Relaxed structures from a DFT study of O on N's site in a stack of monoclinic ZrO2(010) between TiN(001) electrodes

They can include metastable forms and reference structures, such as a clean host or a free molecule. Learned potentials proposed many of the starting structures, and made any amorphous part.

A periodic cell (N59O113Ti60Zr56, net moment 0.6 μB), relaxed in r2SCAN:
288
Lattice="10.6607 0 0 3.6445 10.1684 0 0.1102 0.0105 29.9772" pbc="T T T"
Ti 9.608 1.456 0.018
Ti 5.576 2.355 0.032
N 5.867 4.393 0.045
Ti 3.794 4.826 0.046
N 12.353 5.223 0.041
Ti 10.266 5.691 0.029
N 8.222 6.078 0.002
Ti 4.475 8.944 0.041
Ti 3.169 0.578 0.078
N 7.595 1.871 0.068
Ti 7.902 3.976 0.096
Ti 6.184 6.479 0.055
Ti 12.643 7.247 0.082
N 10.616 7.763 0.064
Ti 8.549 8.127 0.085
N 6.476 8.623 0.064
Ti 10.879 9.928 0.096
Ti 9.995 3.523 2.048
Ti 5.221 0.154 2.107
N 3.142 0.58 2.098
Ti 1.068 0.989 2.081
N 9.667 1.419 2.092
N 5.526 2.276 2.112
Ti 3.446 2.713 2.101
N 1.391 3.108 2.077
N 7.926 3.963 2.107
Ti 5.843 4.383 2.146
N 3.771 4.811 2.11
Ti 12.357 5.223 2.127
N 10.295 5.648 2.114
N 6.161 6.501 2.117
Ti 4.092 6.918 2.135
N 12.683 7.343 2.126
Ti 10.621 7.757 2.143
N 8.547 8.2 2.134
Ti 6.47 8.623 2.136
N 4.403 9.04 2.094
Ti 12.988 9.476 2.057
N 10.93 9.891 2.147
Ti 7.609 1.85 2.152
Ti 8.23 6.086 2.156
N 5.213 0.15 4.213
Ti 3.141 0.578 4.193
N 1.074 0.995 4.2
Ti 9.671 1.414 4.215
N 7.597 1.841 4.235
Ti 5.524 2.27 4.224
N 3.459 2.691 4.199
Ti 1.379 3.116 4.22
N 9.983 3.534 4.223
Ti 7.93 3.95 4.228
N 5.849 4.382 4.235
Ti 3.772 4.802 4.215
N 12.366 5.231 4.237
Ti 10.304 5.639 4.233
N 8.233 6.075 4.23
Ti 6.165 6.495 4.223
N 4.092 6.924 4.208
Ti 12.673 7.359 4.221
Ti 8.552 8.202 4.228
N 6.475 8.622 4.227
Ti 4.389 9.054 4.215
N 12.997 9.468 4.23
Ti 10.944 9.884 4.247
N 10.611 7.769 4.251
Ti 5.204 0.158 6.301
N 3.136 0.57 6.331
Ti 1.068 1.006 6.279
N 9.665 1.416 6.346
Ti 7.596 1.821 6.319
N 5.53 2.262 6.345
Ti 3.458 2.667 6.293
N 1.392 3.11 6.322
N 7.915 3.946 6.321
Ti 5.855 4.389 6.344
N 3.783 4.807 6.299
N 10.303 5.648 6.337
Ti 8.24 6.067 6.303
N 6.164 6.506 6.31
Ti 4.086 6.94 6.274
N 12.681 7.354 6.331
N 8.541 8.198 6.33
Ti 6.476 8.617 6.324
N 4.407 9.053 6.332
N 10.926 9.887 6.336
Ti 9.977 3.525 6.41
Ti 12.374 5.226 6.37
Ti 10.608 7.769 6.373
Ti 13.013 9.482 6.398
Ti 3.822 4.841 8.345
N 5.194 0.146 8.419
Ti 3.247 0.577 8.436
O 1.055 1.052 8.369
Ti 9.566 1.452 8.411
Ti 5.505 2.22 8.427
N 3.459 2.674 8.377
Ti 1.491 3.164 8.374
Ti 7.891 3.943 8.375
Ti 10.241 5.644 8.388
N 8.236 6.056 8.385
Ti 6.186 6.528 8.375
N 4.11 6.934 8.373
Ti 12.734 7.338 8.389
Ti 8.479 8.212 8.382
Ti 4.456 8.898 8.383
Ti 10.838 9.913 8.378
N 7.578 1.81 8.488
N 5.858 4.383 8.472
N 12.389 5.243 8.499
N 10.594 7.762 8.511
N 6.472 8.623 8.516
N 9.978 3.526 8.578
N 13.05 9.485 8.564
O 2.966 0.491 10.372
O 3.873 4.809 10.418
O 6.22 6.533 10.42
O 4.475 9.064 10.441
O 1.375 3.203 10.456
O 7.832 3.7 10.544
O 11.026 9.764 10.463
O 5.588 2.386 10.615
O 12.603 7.438 10.635
O 8.433 8.209 10.581
O 9.484 1.451 10.652
Zr 5.867 4.556 10.685
Zr 2.011 5.317 10.701
O 10.465 5.601 10.671
Zr 10.353 7.753 10.68
Zr 9.834 3.593 10.764
Zr 13.23 9.469 10.8
Zr 6.43 8.5 10.985
Zr 7.215 1.51 11.269
Zr 1.825 1.508 11.604
O 10.836 3.045 12.639
O 0.545 0.359 12.726
O 5.477 4.739 12.737
O 6.795 9.85 12.73
O 12.302 9.949 12.706
O 6.04 0.509 12.777
O 2.422 5.305 12.786
O 5.38 7.596 12.768
O 10.583 7.633 12.779
O 8.305 5.199 12.864
O 2.859 2.413 13.03
O 7.985 2.46 13.007
Zr 9.723 1.428 13.691
Zr 4.167 6.129 13.71
Zr 4.439 1.197 13.782
Zr 9.435 6.358 13.936
Zr 1.478 3.869 14.113
Zr 6.954 4.123 14.052
Zr 10.854 9.315 14.066
Zr 5.5 9.12 14.175
O 4.994 2.892 14.735
O 3.798 7.936 14.739
O 9.056 8.16 14.737
O 10.832 5.358 15.05
O 10.328 2.832 15.082
O 8.663 0.371 15.232
O 5.463 5.391 15.229
O 3.351 0.296 15.273
O 2.839 5.275 15.265
O 0.683 0.256 15.364
O 5.997 0.339 15.381
O 8.116 5.417 15.382
O 2.253 2.854 15.633
O 11.805 8.025 15.559
O 7.503 2.954 15.693
O 6.489 8.016 15.662
Zr 4.037 3.884 16.279
Zr 13.577 9.082 16.256
Zr 9.261 3.893 16.411
Zr 8.262 9.114 16.371
Zr 11.973 6.289 16.71
Zr 2.008 1.149 16.808
Zr 7.345 1.199 16.808
Zr 6.604 6.281 16.782
O 2.983 7.346 17.396
O 8.321 7.367 17.449
O 3.837 2.2 17.461
O 9.089 2.238 17.566
O 10.518 4.919 17.733
O 5.172 4.873 17.793
O 2.507 4.873 17.903
O 4.233 9.921 17.852
O 6.896 9.959 17.938
O 9.571 9.957 17.881
O 12.239 9.952 17.906
O 7.84 4.889 17.963
O 1.107 2.258 18.227
O 10.999 7.337 18.245
O 6.451 2.272 18.28
O 5.644 7.312 18.297
Zr 3.894 6.24 18.905
Zr 9.26 6.269 18.931
Zr 10.055 1.128 18.979
Zr 4.731 1.183 18.993
Zr 6.526 4.01 19.396
Zr 11.873 3.987 19.358
Zr 5.649 9.051 19.395
Zr 10.978 9.078 19.398
O 4.765 2.939 20.056
O 10.114 2.898 20.058
O 3.884 7.98 20.066
O 9.237 7.99 20.098
O 2.615 5.399 20.437
O 10.623 5.371 20.427
O 0.807 0.278 20.489
O 3.469 0.274 20.501
O 6.129 0.293 20.53
O 8.785 0.272 20.514
O 5.281 5.393 20.5
O 7.961 5.396 20.461
O 2.13 2.899 20.81
O 7.401 2.91 20.881
O 6.593 8.013 20.901
O 11.858 8 20.905
Zr 9.173 3.938 21.502
Zr 3.841 3.997 21.522
Zr 13.643 9.007 21.538
Zr 8.33 9.043 21.584
Zr 2.089 1.153 21.988
Zr 11.864 6.231 21.982
Zr 6.571 6.269 22.005
Zr 7.361 1.23 22.096
O 3.799 2.299 22.652
O 9.097 2.263 22.702
O 2.846 7.352 22.723
O 8.264 7.364 22.827
O 10.479 4.794 22.929
O 4.21 9.93 22.983
O 9.507 10.069 23.021
O 2.464 4.821 23.092
O 5.138 4.845 23.062
O 7.772 4.849 23.102
O 1.025 2.269 23.312
O 5.462 7.359 23.319
O 6.863 10.11 23.367
O 10.87 7.276 23.471
O 12.125 10.092 23.475
O 6.43 2.343 23.569
Zr 10.144 1.184 24.149
Zr 9.266 5.963 24.123
Zr 3.832 6.213 24.154
Zr 4.703 1.425 24.266
Zr 10.594 9.02 24.54
Zr 12.051 3.801 24.628
Zr 5.515 8.962 24.583
Zr 6.382 4.213 24.702
O 2.761 2.603 25.478
O 10.241 2.643 25.519
O 10.646 5.009 25.547
O 4.011 7.793 25.498
O 5.627 0.077 25.616
O 0.845 0.293 25.589
O 5.187 5.549 25.618
O 2.394 5.647 25.606
O 5.186 2.885 25.654
O 7.951 5.227 25.681
O 9.633 7.398 25.653
O 6.898 8.282 25.803
O 11.959 8.671 25.966
Zr 11.509 6.643 26.536
Zr 7.827 6.985 26.91
Zr 3.783 2.981 27.317
Zr 4.314 6.748 27.299
Zr 10.162 3.632 27.408
Zr 1.301 0.834 27.587
Zr 5.419 0.167 27.727
O 3.335 0.829 27.727
O 9.902 1.326 27.844
O 1.488 2.994 27.831
Zr 12.889 9.443 27.775
O 10.366 5.649 27.924
O 12.931 7.288 27.928
O 4.389 9.009 27.922
O 5.544 2.208 28.024
O 3.865 4.86 27.951
O 6.199 6.577 27.985
O 8.703 8.332 28.044
O 11.018 10.057 28.018
N 10.079 3.554 29.814
N 1.205 0.965 29.864
N 3.563 2.734 29.914
N 4.208 6.921 29.928
N 13.08 9.463 29.916
N 5.31 0.171 29.965
Ti 1.493 3.211 29.971
